Relaxed surfaces of PbSn3O8 (Immm)

Miller indices refer to the conventional cell with roughly a = 6.8 Å, b = 6.8 Å, c = 6.5 Å. A slab's termination, or an adsorbate's site, needn't be the most stable one. Unless it was free, the lattice is the bulk crystal's, which may come from another functional.

A (100) slab (32 O, 4 Pb and 12 Sn atoms), relaxed in r2SCAN+rVV10:
48
Lattice="6.4979 0 0 0 6.7723 0 0 0 27.2223" pbc="T T F"
O 0 3.386 7.133
O 3.249 3.386 7.111
Sn 1.625 3.386 8.276
Sn 4.873 3.386 8.276
O 1.704 1.284 8.373
O 4.794 1.284 8.373
O 1.704 5.489 8.373
O 4.794 5.489 8.373
Pb 0 0 8.628
Sn 3.249 0 8.72
O 0 3.386 9.741
O 3.249 3.386 9.68
O 0 0 10.717
O 3.249 0 10.71
Sn 0 3.386 11.791
Pb 3.249 3.386 11.774
O 1.558 2.035 11.9
O 4.94 2.035 11.9
O 1.558 4.737 11.9
O 4.94 4.737 11.9
Sn 1.618 0 12.049
Sn 4.88 0 12.049
O 0 0 13.296
O 3.249 0 13.309
O 0 3.386 13.914
O 3.249 3.386 13.926
Sn 1.631 3.386 15.173
Sn 4.867 3.386 15.173
O 1.691 1.351 15.322
O 4.806 1.351 15.322
O 1.691 5.421 15.322
O 4.806 5.421 15.322
Pb 0 0 15.448
Sn 3.249 0 15.431
O 0 3.386 16.512
O 3.249 3.386 16.505
O 0 0 17.542
O 3.249 0 17.481
Sn 0 3.386 18.502
Pb 3.249 3.386 18.595
O 1.545 2.103 18.849
O 4.953 2.103 18.849
O 1.545 4.67 18.849
O 4.953 4.67 18.849
Sn 1.624 0 18.946
Sn 4.874 0 18.946
O 0 0 20.111
O 3.249 0 20.089

A (010) slab (32 O, 4 Pb and 12 Sn atoms), relaxed in r2SCAN+rVV10:
48
Lattice="6.4979 0 0 0 6.7921 0 0 0 27.2574" pbc="T T F"
O 1.745 0 7.092
O 4.753 0 7.092
Pb 0 0 8.172
Sn 3.249 0 8.404
O 0 2.178 8.393
O 0 4.614 8.393
O 3.249 2.142 8.479
O 3.249 4.65 8.479
Sn 1.626 3.396 8.724
Sn 4.872 3.396 8.724
O 1.653 0 9.778
O 4.844 0 9.778
O 1.554 3.396 10.703
O 4.943 3.396 10.703
Sn 1.615 0 11.789
Sn 4.882 0 11.789
O 0 1.317 11.938
O 3.249 1.29 11.865
O 0 5.475 11.938
O 3.249 5.502 11.865
Sn 0 3.396 12.057
Pb 3.249 3.396 12.115
O 1.543 3.396 13.389
O 4.955 3.396 13.389
O 1.706 0 13.868
O 4.792 0 13.868
Pb 0 0 15.142
Sn 3.249 0 15.2
O 3.249 2.079 15.32
O 3.249 4.713 15.32
O 0 2.106 15.392
O 0 4.686 15.392
Sn 1.634 3.396 15.468
Sn 4.864 3.396 15.468
O 1.695 0 16.554
O 4.803 0 16.554
O 1.595 3.396 17.48
O 4.902 3.396 17.48
Sn 1.623 0 18.533
Sn 4.875 0 18.533
O 0 1.254 18.779
O 0 5.538 18.779
O 3.249 1.218 18.864
Sn 0 3.396 18.853
O 3.249 5.574 18.864
Pb 3.249 3.396 19.085
O 1.504 3.396 20.165
O 4.994 3.396 20.165

A (110) slab (24 O, 3 Pb and 9 Sn atoms), relaxed in r2SCAN+rVV10 with the first 16 atoms held:
36
Lattice="5.7926 0 0 -2.1481 5.3796 0 0 0 28.2807" pbc="T T F"
O 0.189 1.915 11.479
O 1.936 4.494 11.479
O 3.07 1.844 12.006
O -0.881 4.521 12.029
Sn -1.048 2.666 12.929
Sn 0.78 5.364 12.929
O 0.613 3.509 13.828
O 4.603 0.806 13.851
O 1.691 0.736 14.378
O 3.589 3.536 14.378
Pb 1.857 2.666 15.326
Sn -2.113 5.356 15.326
O 0.125 1.797 16.275
O 2.023 4.597 16.275
O 3.101 1.824 16.825
O -0.889 4.526 16.801
O 3.28 1.702 7.07
O -0.703 4.4 7.098
Sn 2.865 0.021 8.101
Sn 4.687 2.711 8.101
O 4.721 0.726 8.883
O 0.707 3.445 9
O 1.813 0.831 9.617
O 3.545 3.387 9.617
Sn 1.847 2.673 10.534
Pb -2.121 5.362 10.528
Sn -1.032 2.66 17.723
Sn 0.792 5.352 17.723
O 4.635 0.784 18.616
O 0.681 3.463 18.592
O 1.867 0.755 19.265
O 3.636 3.366 19.265
Sn 1.836 2.681 20.057
Pb 5.773 0.013 20.25
O 0.454 1.795 21.216
O 2.146 4.292 21.216

A (310) slab (40 O, 5 Pb and 15 Sn atoms), relaxed in r2SCAN+rVV10 with the first 24 atoms held:
60
Lattice="6.4979 0 0 -3.2489 10.7111 0 0 0 25.7468" pbc="T T F"
Sn -1.62 5.365 10.856
Sn 1.62 5.365 10.856
O 1.691 3.424 11.504
O 4.807 3.424 11.504
O 0 9.249 11.794
O 3.249 9.239 11.763
Pb 0 2.153 11.929
Sn 3.249 2.153 11.929
O 0 5.779 12.095
O 3.249 5.769 12.064
O 1.691 0.883 12.354
O 4.807 0.883 12.354
Sn -1.629 9.653 13.003
Sn 1.629 9.653 13.003
O -1.558 7.712 13.652
O 1.558 7.712 13.652
O 0 2.826 13.941
O 3.249 2.816 13.91
Sn 0 6.442 14.076
Pb 3.249 6.442 14.076
O 0 10.057 14.211
O 3.249 10.068 14.242
O -1.558 5.171 14.501
O 1.558 5.171 14.501
O -1.514 5.52 6.976
O 1.514 5.52 6.976
O 3.249 0.607 7.522
O 0 0.678 7.473
Pb 3.249 4.492 7.54
Sn 0 4.394 7.681
O 1.577 3.083 7.952
O 4.92 3.083 7.952
Sn 1.627 1.114 8.565
Sn 4.871 1.114 8.565
O -1.741 9.725 9.157
O 1.741 9.725 9.157
O 0 5.012 9.626
O 3.249 5.041 9.623
Pb 0 8.691 9.746
O 0 1.436 9.933
Sn 3.249 8.587 9.871
O 3.249 1.429 9.987
O -1.672 7.305 10.096
O 1.672 7.305 10.096
Sn 1.623 3.272 15.247
Sn 4.874 3.272 15.247
O 1.52 1.249 16.019
O 4.978 1.249 16.019
O 0 7.159 16.041
O 3.249 7.193 16.075
Pb 3.249 0.044 16.198
Sn 3.249 10.638 16.156
O 0 3.596 16.406
O 3.249 3.552 16.395
O -1.699 9.529 16.933
O 1.699 9.529 16.933
Sn -1.623 7.511 17.397
Sn 1.623 7.511 17.397
O 3.249 7.427 18.582
O 0 7.522 18.571
